Relaxed structures: P63/mmc Zn(0001) on I41/amd ThSiO4(110)

16 cells of Zn(0001) on 3 of ThSiO4(110), with [2-1-10] along [1-10]; the film is strained by +4.3% and −4.1% in the plane and −0.3% along its normal. The learned potential PET-MAD placed the film on the substrate, for up to three pairs of terminations. DFT then relaxed up to 6 Å on each side of the interface, with the rest of the substrate held and the rest of the film rigid, and the same atoms of each slab alone.

The interface (O96Si24Th24Zn80), relaxed in r2SCAN+rVV10:
224
Lattice="-8.5313 5.3604 0 -0.7864 -10.7208 0 0 0 44.8" pbc="T T F"
O -2.158 -9.453 6.914
O -1.992 -6.628 6.906
O -4.739 -4.093 6.914
O -4.573 -1.268 6.906
O -7.321 1.268 6.914
O -7.155 4.093 6.906
Si -2.077 -8.038 7.718
Si -4.659 -2.678 7.718
Si -7.241 2.683 7.718
Th -6.341 -5.362 7.874
Th -8.923 -0.001 7.874
Th -2.973 -0.001 7.874
O -3.444 -8.332 8.657
O -0.713 -7.737 8.662
O -6.025 -2.971 8.657
O -3.295 -2.376 8.662
O -8.607 2.389 8.657
O -5.876 2.984 8.662
O -4.707 -5.738 9.447
O -7.983 -4.978 9.44
O -2.033 -4.978 9.44
O -7.288 -0.378 9.447
O -1.339 -0.378 9.447
O -4.615 0.383 9.44
Si -0.786 -10.719 10.319
Th -5.05 -8.038 10.314
Si -3.368 -5.358 10.319
Th -7.632 -2.678 10.314
Th -1.682 -2.678 10.314
Si -5.949 0.002 10.319
O -0.975 -9.367 11.209
O -3.176 -6.707 11.213
O -3.557 -4.007 11.209
O -5.758 -1.347 11.213
O -6.138 1.354 11.209
O -8.34 4.014 11.213
O -6.153 -6.717 11.935
O -6.535 -4.002 11.938
O -0.585 -4.002 11.938
O -8.734 -1.357 11.935
O -2.785 -1.356 11.935
O -3.167 1.359 11.938
Th -2.077 -8.041 12.82
Si -6.343 -5.36 12.82
Si -0.393 -5.36 12.82
Th -4.659 -2.68 12.82
Si -2.975 0 12.82
Th -7.24 2.68 12.82
O -7.653 -5.77 13.712
O -1.703 -5.77 13.712
O -5.033 -4.95 13.712
O -4.285 -0.41 13.712
O -7.614 0.41 13.712
O -1.665 0.41 13.712
O -3.742 -7.631 14.448
O -8.944 -3.09 14.448
O -2.994 -3.09 14.448
O -6.324 -2.27 14.448
O -0.374 -2.27 14.448
O -5.576 2.27 14.448
Th -3.368 -5.36 15.339
Si -7.634 -2.68 15.339
Si -1.684 -2.68 15.339
Th -5.95 0 15.339
Th 0 0 15.339
Si -4.266 2.68 15.339
O -5.251 -6.682 16.23
O -7.434 -4.039 16.23
O -1.485 -4.038 16.23
O -7.833 -1.322 16.23
O -1.883 -1.322 16.23
O -4.066 1.322 16.23
O -1.878 -9.399 16.967
O -2.277 -6.682 16.967
O -4.46 -4.038 16.967
O -4.858 -1.322 16.967
O -7.041 1.322 16.967
O -7.44 4.038 16.967
Si -2.077 -8.041 17.858
Th -6.343 -5.36 17.858
Th -0.393 -5.36 17.858
Si -4.659 -2.68 17.858
Th -2.975 0 17.858
Si -7.24 2.68 17.858
O -3.388 -8.45 18.749
O -0.767 -7.631 18.749
O -5.969 -3.09 18.749
O -3.349 -2.27 18.749
O -8.551 2.27 18.749
O -5.93 3.09 18.749
O -4.678 -5.77 19.486
O -8.008 -4.951 19.486
O -2.058 -4.95 19.486
O -7.26 -0.41 19.486
O -1.31 -0.41 19.486
O -4.639 0.41 19.486
Si -3.368 -5.36 20.377
Th -7.634 -2.68 20.377
Th -1.684 -2.68 20.377
Si -5.95 0 20.377
Si 0 0 20.377
Th -4.266 2.68 20.377
O -0.979 -9.366 21.266
O -3.176 -6.721 21.259
O -3.567 -4.005 21.267
O -5.753 -1.359 21.264
O -6.142 1.361 21.258
O -8.333 4.003 21.259
O -6.14 -6.703 22.03
O -6.548 -4.004 22.038
O -0.611 -4.011 22.011
O -8.731 -1.35 22.02
O -2.747 -1.364 22.038
O -3.165 1.341 22.027
Th -2.077 -8.038 22.883
Si -6.348 -5.357 22.936
Si -0.407 -5.357 22.921
Th -4.657 -2.683 22.895
Si -2.957 -0.008 22.931
Th -7.25 2.68 22.874
O -7.671 -5.757 23.823
O -1.746 -5.757 23.79
O -5.019 -4.954 23.82
O -4.303 -0.422 23.774
O -7.6 0.411 23.776
O -1.649 0.402 23.838
O -3.707 -7.62 24.52
O -9.002 -3.036 24.513
O -6.284 -2.291 24.535
O -0.34 -2.299 24.485
O -5.626 2.285 24.488
O -3.052 -3.059 24.576
Th -3.396 -5.381 25.437
Si -1.65 -2.722 25.395
Si -7.658 -2.634 25.402
Th -5.924 0.014 25.392
Si -4.268 2.643 25.372
Th -9.291 -5.34 25.454
O -4.138 1.235 26.149
O -5.22 -6.721 26.25
O -1.537 -4.149 26.172
O -7.763 -1.208 26.181
O -7.593 -3.995 26.277
O -1.665 -1.385 26.321
Zn -6.008 -7.048 28.255
Zn -1.366 -4.446 28.271
Zn -7.819 -0.549 28.279
Zn -1.219 -1.737 28.427
Zn -7.608 2.215 28.623
Zn -1.586 -7.148 28.652
Zn -7.98 -3.173 28.673
Zn -1.776 -9.806 28.81
Zn -3.928 -8.462 28.787
Zn -8.171 -5.851 28.801
Zn -3.655 -5.745 28.827
Zn -5.805 -4.429 28.766
Zn -3.49 -3.086 28.807
Zn -5.636 -1.747 28.785
Zn -3.333 -0.401 28.832
Zn -5.47 0.948 28.755
Zn -5.181 -5.791 31.04
Zn -0.679 -5.719 30.959
Zn -7.304 -4.423 31.045
Zn -0.509 -3.079 30.984
Zn -7.115 -1.718 31.046
Zn -0.88 -8.41 31.084
Zn -3.008 -7.078 31.079
Zn -2.796 -4.394 31.08
Zn -4.971 -3.081 31.098
Zn -2.611 -1.726 31.067
Zn -4.79 -0.395 31.096
Zn -0.312 -0.417 31.095
Zn -6.929 0.943 31.05
Zn -2.43 0.962 31.099
Zn -4.587 2.294 31.069
Zn -6.711 3.598 31.069
Zn -1.768 -9.816 33.4
Zn -3.9 -8.476 33.4
Zn -6.033 -7.136 33.4
Zn -1.571 -7.136 33.4
Zn -8.166 -5.796 33.4
Zn -3.704 -5.796 33.4
Zn -5.837 -4.456 33.4
Zn -1.374 -4.456 33.4
Zn -7.97 -3.116 33.4
Zn -3.507 -3.116 33.4
Zn -5.64 -1.776 33.4
Zn -1.178 -1.776 33.4
Zn -7.773 -0.435 33.4
Zn -3.311 -0.436 33.4
Zn -5.443 0.905 33.4
Zn -7.576 2.245 33.4
Zn -0.903 -8.442 35.692
Zn -3.036 -7.102 35.692
Zn -5.168 -5.762 35.692
Zn -0.706 -5.762 35.692
Zn -7.301 -4.422 35.692
Zn -2.839 -4.422 35.692
Zn -4.972 -3.082 35.692
Zn -0.51 -3.082 35.692
Zn -7.105 -1.742 35.692
Zn -2.642 -1.742 35.692
Zn -4.775 -0.401 35.692
Zn -0.313 -0.402 35.692
Zn -6.908 0.939 35.692
Zn -2.446 0.939 35.692
Zn -4.579 2.279 35.692
Zn -6.712 3.619 35.692
Zn -1.769 -9.816 38.07
Zn -3.902 -8.475 38.07
Zn -6.034 -7.135 38.07
Zn -1.572 -7.135 38.07
Zn -8.167 -5.795 38.07
Zn -3.705 -5.795 38.07
Zn -5.838 -4.455 38.07
Zn -1.376 -4.455 38.07
Zn -7.971 -3.115 38.07
Zn -3.508 -3.115 38.07
Zn -5.641 -1.775 38.07
Zn -1.179 -1.775 38.07
Zn -7.774 -0.435 38.07
Zn -3.312 -0.435 38.07
Zn -5.445 0.905 38.07
Zn -7.577 2.245 38.07

The strained slab of P63/mmc Zn(0001) alone (Zn80), relaxed in r2SCAN+rVV10:
80
Lattice="-8.5313 5.3604 0 -0.7864 -10.7208 0 0 0 22.4" pbc="T T F"
Zn -1.921 -9.949 6.507
Zn -4.054 -8.609 6.508
Zn -6.187 -7.269 6.508
Zn -1.724 -7.268 6.509
Zn -8.32 -5.929 6.506
Zn -3.857 -5.929 6.507
Zn -5.99 -4.588 6.507
Zn -1.527 -4.588 6.508
Zn -8.123 -3.249 6.506
Zn -3.661 -3.248 6.508
Zn -5.794 -1.908 6.508
Zn -1.331 -1.908 6.507
Zn -7.926 -0.568 6.508
Zn -3.464 -0.568 6.508
Zn -5.597 0.772 6.508
Zn -7.729 2.112 6.508
Zn -1.046 -8.579 8.871
Zn -3.179 -7.239 8.871
Zn -5.312 -5.898 8.872
Zn -0.85 -5.899 8.873
Zn -7.444 -4.558 8.872
Zn -2.982 -4.558 8.872
Zn -5.115 -3.218 8.872
Zn -0.653 -3.218 8.872
Zn -7.248 -1.878 8.872
Zn -2.786 -1.878 8.872
Zn -4.919 -0.538 8.872
Zn -0.456 -0.538 8.871
Zn -7.052 0.802 8.872
Zn -2.589 0.802 8.872
Zn -4.722 2.142 8.872
Zn -6.855 3.482 8.872
Zn -1.916 -9.951 11.197
Zn -4.049 -8.611 11.197
Zn -6.182 -7.27 11.197
Zn -1.72 -7.27 11.197
Zn -8.315 -5.93 11.197
Zn -3.853 -5.93 11.197
Zn -5.985 -4.59 11.197
Zn -1.523 -4.59 11.197
Zn -8.118 -3.25 11.197
Zn -3.656 -3.25 11.197
Zn -5.789 -1.91 11.197
Zn -1.326 -1.91 11.197
Zn -7.922 -0.57 11.197
Zn -3.459 -0.57 11.197
Zn -5.592 0.77 11.197
Zn -7.725 2.11 11.197
Zn -1.052 -8.576 13.489
Zn -3.184 -7.236 13.489
Zn -5.317 -5.896 13.489
Zn -0.855 -5.896 13.489
Zn -7.45 -4.556 13.489
Zn -2.988 -4.556 13.489
Zn -5.121 -3.216 13.489
Zn -0.658 -3.216 13.489
Zn -7.253 -1.876 13.489
Zn -2.791 -1.876 13.489
Zn -4.924 -0.536 13.489
Zn -0.462 -0.536 13.489
Zn -7.057 0.804 13.489
Zn -2.595 0.804 13.489
Zn -4.727 2.144 13.489
Zn -6.86 3.485 13.489
Zn -1.918 -9.95 15.867
Zn -4.05 -8.61 15.867
Zn -6.183 -7.27 15.867
Zn -1.721 -7.27 15.867
Zn -8.316 -5.93 15.867
Zn -3.854 -5.93 15.867
Zn -5.987 -4.59 15.867
Zn -1.524 -4.59 15.867
Zn -8.119 -3.249 15.867
Zn -3.657 -3.249 15.867
Zn -5.79 -1.909 15.867
Zn -1.328 -1.909 15.867
Zn -7.923 -0.569 15.867
Zn -3.46 -0.569 15.867
Zn -5.593 0.771 15.867
Zn -7.726 2.111 15.867
